Relaxed surfaces of GeO2 (P42/mnm)

Miller indices refer to the conventional cell with roughly a = 4.4 Å, c = 2.9 Å. A slab's termination, or an adsorbate's site, needn't be the most stable one. Unless it was free, the lattice is the bulk crystal's, which may come from another functional.

A (100) slab with H added as an adsorbate (Ge8HO16), relaxed in r2SCAN with the first 14 atoms held:
25
Lattice="2.8701 4.4105 0 -2.8701 4.4105 0 0 0 22.2271" pbc="T T F"
O 0 2.877 5.589
O 0 7.287 5.589
Ge -1.435 2.347 6.557
Ge 1.435 2.347 6.557
O 0 1.262 7.325
O 0 5.673 7.325
O -1.435 3.546 7.948
O 1.435 3.546 7.948
Ge 0 0.064 8.756
Ge 0 4.474 8.756
O -1.435 5.341 9.593
O 1.435 5.341 9.593
O 0 3.136 10.134
O 0 7.546 10.134
Ge -1.419 2.271 10.977
Ge 1.419 2.254 10.955
O -0.014 1.323 11.828
O -0.001 5.802 11.786
O 1.379 3.485 12.352
O -1.382 3.507 12.472
Ge 0.012 4.54 13.082
Ge 2.767 4.454 13.257
O -1.344 5.378 14.126
O 1.288 5.059 14.212
H -1.196 5.326 15.08

A (100) slab with H added as an adsorbate (Ge8HO16, net moment 0.9 μB), relaxed in r2SCAN with the first 14 atoms held:
25
Lattice="2.8701 4.4105 0 -2.8701 4.4105 0 0 0 22.2271" pbc="T T F"
O 0 2.877 5.589
O 0 7.287 5.589
Ge -1.435 2.347 6.557
Ge 1.435 2.347 6.557
O 0 1.262 7.325
O 0 5.673 7.325
O -1.435 3.546 7.948
O 1.435 3.546 7.948
Ge 0 0.064 8.756
Ge 0 4.474 8.756
O -1.435 5.341 9.593
O 1.435 5.341 9.593
O 0 3.136 10.134
O 0 7.546 10.134
Ge -1.414 2.274 10.979
Ge 1.413 2.256 10.959
O -0.015 1.321 11.837
O -0.001 5.822 11.778
O 1.369 3.506 12.33
O -1.37 3.528 12.438
Ge 0.003 4.559 13.057
Ge 2.756 4.423 13.295
O -1.339 5.415 14.093
O 1.262 5.094 14.19
H -1.15 5.389 15.038

A (100) slab with H added as an adsorbate (Ge8HO16), relaxed in r2SCAN with the first 14 atoms held:
25
Lattice="2.8701 4.4105 0 -2.8701 4.4105 0 0 0 22.2271" pbc="T T F"
O 0 2.877 5.589
O 0 7.287 5.589
Ge -1.435 2.347 6.557
Ge 1.435 2.347 6.557
O 0 1.262 7.325
O 0 5.673 7.325
O -1.435 3.546 7.948
O 1.435 3.546 7.948
Ge 0 0.064 8.756
Ge 0 4.474 8.756
O -1.435 5.341 9.593
O 1.435 5.341 9.593
O 0 3.136 10.134
O 0 7.546 10.134
Ge 1.434 2.245 10.937
Ge -1.434 2.264 10.96
O -0.006 1.34 11.804
O 0.005 5.756 11.801
O 1.431 3.431 12.395
O -1.43 3.49 12.511
Ge 0.048 4.505 13.145
Ge -0.053 0.09 13.158
O 1.425 5.066 14.183
O -1.423 5.169 14.227
H -1.408 6.044 14.653

A (100) slab with H added as an adsorbate (Ge8HO16, net moment 1 μB), relaxed in HSE06+D4 with the first 14 atoms held:
25
Lattice="2.8701 4.4105 0 -2.8701 4.4105 0 0 0 22.2271" pbc="T T F"
O 0 2.877 5.589
O 0 7.287 5.589
Ge -1.435 2.347 6.557
Ge 1.435 2.347 6.557
O 0 1.262 7.325
O 0 5.673 7.325
O -1.435 3.546 7.948
O 1.435 3.546 7.948
Ge 0 0.064 8.756
Ge 0 4.474 8.756
O -1.435 5.341 9.593
O 1.435 5.341 9.593
O 0 3.136 10.134
O 0 7.546 10.134
Ge 1.413 2.252 10.944
Ge -1.414 2.28 10.974
O -0.015 1.314 11.799
O 0.001 5.818 11.751
O 1.362 3.466 12.335
O -1.356 3.528 12.402
Ge 0.014 4.551 13.025
Ge 2.763 4.443 13.254
O -1.314 5.245 14.135
O 1.294 5.16 14.091
H -1.109 6.094 14.544
